Relaxed structures: FeSi

Biaxial strain was applied to FeSi in the (111) plane. Positive strain is tensile. The atoms and the rest of the lattice relaxed, so that the only stress is the imposed one.

FeSi (Pm-3m), relaxed in rev-vdW-DF2 (VASP):
{"group": "Pm-3m", "cell": {"a": 2.752}, "sites": [["Fe", "1a", 0, 0, 0], ["Si", "1b", 0.5, 0.5, 0.5]]}

FeSi (Pm-3m), relaxed in MS0 (VASP):
{"group": "Pm-3m", "cell": {"a": 2.727}, "sites": [["Fe", "1a", 0, 0, 0], ["Si", "1b", 0.5, 0.5, 0.5]]}

FeSi (Pm-3m), relaxed in LAK (VASP):
{"group": "Pm-3m", "cell": {"a": 2.745}, "sites": [["Fe", "1a", 0, 0, 0], ["Si", "1b", 0.5, 0.5, 0.5]]}

FeSi (Pm-3m), relaxed in N12-SX (VASP):
{"group": "Pm-3m", "cell": {"a": 2.718}, "sites": [["Fe", "1a", 0, 0, 0], ["Si", "1b", 0.5, 0.5, 0.5]]}

FeSi (Pm-3m), relaxed in WC (SIESTA):
{"group": "Pm-3m", "cell": {"a": 2.743}, "sites": [["Fe", "1a", 0, 0, 0], ["Si", "1b", 0.5, 0.5, 0.5]]}

FeSi (Pm-3m), -2% biaxial strain in the (111) plane, relaxed in r2SCAN (our DFT code):
{"group": "R-3m", "cell": {"a": 3.779, "c": 4.817}, "sites": [["Fe", "3a", 0, 0, 0], ["Si", "3b", 0, 0, 0.5]]}

FeSi (Pm-3m), -2% biaxial strain in the (111) plane, relaxed in PBEsol (our DFT code):
{"group": "R-3m", "cell": {"a": 3.785, "c": 4.83}, "sites": [["Fe", "3a", 0, 0, 0], ["Si", "3b", 0, 0, 0.5]]}

FeSi (Pm-3m), -2% biaxial strain in the (111) plane, relaxed in rev-vdW-DF2 (VASP):
{"group": "R-3m", "cell": {"a": 3.814, "c": 4.877}, "sites": [["Fe", "3a", 0, 0, 0], ["Si", "3b", 0, 0, 0.5]]}

FeSi (Pm-3m), -2% biaxial strain in the (111) plane, relaxed in MS0 (VASP):
{"group": "R-3m", "cell": {"a": 3.779, "c": 4.819}, "sites": [["Fe", "3a", 0, 0, 0], ["Si", "3b", 0, 0, 0.5]]}

FeSi (Pm-3m), -2% biaxial strain in the (111) plane, relaxed in LAK (VASP):
{"group": "R-3m", "cell": {"a": 3.805, "c": 4.847}, "sites": [["Fe", "3a", 0, 0, 0], ["Si", "3b", 0, 0, 0.5]]}

FeSi (Pm-3m), -2% biaxial strain in the (111) plane, relaxed in HSE06 (our DFT code):
{"group": "R-3m", "cell": {"a": 3.757, "c": 4.795}, "sites": [["Fe", "3a", 0, 0, 0], ["Si", "3b", 0, 0, 0.5]]}

FeSi (Pm-3m), -1% biaxial strain in the (111) plane, relaxed in r2SCAN (our DFT code):
{"group": "R-3m", "cell": {"a": 3.817, "c": 4.769}, "sites": [["Fe", "3a", 0, 0, 0], ["Si", "3b", 0, 0, 0.5]]}

FeSi (Pm-3m), -1% biaxial strain in the (111) plane, relaxed in PBEsol (our DFT code):
{"group": "R-3m", "cell": {"a": 3.824, "c": 4.781}, "sites": [["Fe", "3a", 0, 0, 0], ["Si", "3b", 0, 0, 0.5]]}

FeSi (Pm-3m), -1% biaxial strain in the (111) plane, relaxed in rev-vdW-DF2 (VASP):
{"group": "R-3m", "cell": {"a": 3.853, "c": 4.823}, "sites": [["Fe", "3a", 0, 0, 0], ["Si", "3b", 0, 0, 0.5]]}

FeSi (Pm-3m), -1% biaxial strain in the (111) plane, relaxed in MS0 (VASP):
{"group": "R-3m", "cell": {"a": 3.818, "c": 4.772}, "sites": [["Fe", "3a", 0, 0, 0], ["Si", "3b", 0, 0, 0.5]]}

FeSi (Pm-3m), -1% biaxial strain in the (111) plane, relaxed in LAK (VASP):
{"group": "R-3m", "cell": {"a": 3.844, "c": 4.802}, "sites": [["Fe", "3a", 0, 0, 0], ["Si", "3b", 0, 0, 0.5]]}

FeSi (Pm-3m), -1% biaxial strain in the (111) plane, relaxed in HSE06 (our DFT code):
{"group": "R-3m", "cell": {"a": 3.795, "c": 4.746}, "sites": [["Fe", "3a", 0, 0, 0], ["Si", "3b", 0, 0, 0.5]]}

FeSi (Pm-3m), +1% biaxial strain in the (111) plane, relaxed in rev-vdW-DF2 (VASP):
{"group": "R-3m", "cell": {"a": 3.931, "c": 4.72}, "sites": [["Fe", "3a", 0, 0, 0], ["Si", "3b", 0, 0, 0.5]]}

FeSi (Pm-3m), +1% biaxial strain in the (111) plane, relaxed in MS0 (VASP):
{"group": "R-3m", "cell": {"a": 3.895, "c": 4.675}, "sites": [["Fe", "3a", 0, 0, 0], ["Si", "3b", 0, 0, 0.5]]}

FeSi (Pm-3m), +1% biaxial strain in the (111) plane, relaxed in LAK (VASP):
{"group": "R-3m", "cell": {"a": 3.921, "c": 4.71}, "sites": [["Fe", "3a", 0, 0, 0], ["Si", "3b", 0, 0, 0.5]]}

FeSi (Pm-3m), +2% biaxial strain in the (111) plane, relaxed in r2SCAN (our DFT code):
{"group": "R-3m", "cell": {"a": 3.933, "c": 4.645}, "sites": [["Fe", "3a", 0, 0, 0], ["Si", "3b", 0, 0, 0.5]]}

FeSi (Pm-3m), +2% biaxial strain in the (111) plane, relaxed in PBEsol (our DFT code):
{"group": "R-3m", "cell": {"a": 3.94, "c": 4.653}, "sites": [["Fe", "3a", 0, 0, 0], ["Si", "3b", 0, 0, 0.5]]}

FeSi (Pm-3m), +2% biaxial strain in the (111) plane, relaxed in rev-vdW-DF2 (VASP):
{"group": "R-3m", "cell": {"a": 3.97, "c": 4.684}, "sites": [["Fe", "3a", 0, 0, 0], ["Si", "3b", 0, 0, 0.5]]}

FeSi (Pm-3m), +2% biaxial strain in the (111) plane, relaxed in MS0 (VASP):
{"group": "R-3m", "cell": {"a": 3.934, "c": 4.634}, "sites": [["Fe", "3a", 0, 0, 0], ["Si", "3b", 0, 0, 0.5]]}

FeSi (Pm-3m), +2% biaxial strain in the (111) plane, relaxed in LAK (VASP):
{"group": "R-3m", "cell": {"a": 3.96, "c": 4.673}, "sites": [["Fe", "3a", 0, 0, 0], ["Si", "3b", 0, 0, 0.5]]}

FeSi (Pm-3m), +2% biaxial strain in the (111) plane, relaxed in N12-SX (VASP):
{"group": "R-3m", "cell": {"a": 3.921, "c": 4.625}, "sites": [["Fe", "3a", 0, 0, 0], ["Si", "3b", 0, 0, 0.5]]}

FeSi (Pm-3m), +2% biaxial strain in the (111) plane, relaxed in HSE06 (our DFT code):
{"group": "R-3m", "cell": {"a": 3.91, "c": 4.605}, "sites": [["Fe", "3a", 0, 0, 0], ["Si", "3b", 0, 0, 0.5]]}

FeSi (Pm-3m), +2% biaxial strain in the (111) plane, relaxed in WC (SIESTA):
{"group": "R-3m", "cell": {"a": 3.956, "c": 4.677}, "sites": [["Fe", "3a", 0, 0, 0], ["Si", "3b", 0, 0, 0.5]]}

FeSi (Pm-3m), +2% biaxial strain in the (111) plane, other dimensions held, relaxed in r2SCAN (our DFT code):
{"group": "R-3m", "cell": {"a": 3.933, "c": 4.722}, "sites": [["Fe", "3a", 0, 0, 0], ["Si", "3b", 0, 0, 0.5]]}

FeSi (Pm-3m), +2% biaxial strain in the (111) plane, other dimensions held, relaxed in PBEsol (our DFT code):
{"group": "R-3m", "cell": {"a": 3.94, "c": 4.731}, "sites": [["Fe", "3a", 0, 0, 0], ["Si", "3b", 0, 0, 0.5]]}

FeSi (Pm-3m), +2% biaxial strain in the (111) plane, other dimensions held, relaxed in rev-vdW-DF2 (VASP):
{"group": "R-3m", "cell": {"a": 3.97, "c": 4.767}, "sites": [["Fe", "3a", 0, 0, 0], ["Si", "3b", 0, 0, 0.5]]}

FeSi (Pm-3m), +2% biaxial strain in the (111) plane, other dimensions held, relaxed in MS0 (VASP):
{"group": "R-3m", "cell": {"a": 3.934, "c": 4.723}, "sites": [["Fe", "3a", 0, 0, 0], ["Si", "3b", 0, 0, 0.5]]}

FeSi (Pm-3m), +2% biaxial strain in the (111) plane, other dimensions held, relaxed in LAK (VASP):
{"group": "R-3m", "cell": {"a": 3.96, "c": 4.755}, "sites": [["Fe", "3a", 0, 0, 0], ["Si", "3b", 0, 0, 0.5]]}

FeSi (Pm-3m), +2% biaxial strain in the (111) plane, other dimensions held, relaxed in HSE06 (our DFT code):
{"group": "R-3m", "cell": {"a": 3.91, "c": 4.695}, "sites": [["Fe", "3a", 0, 0, 0], ["Si", "3b", 0, 0, 0.5]]}
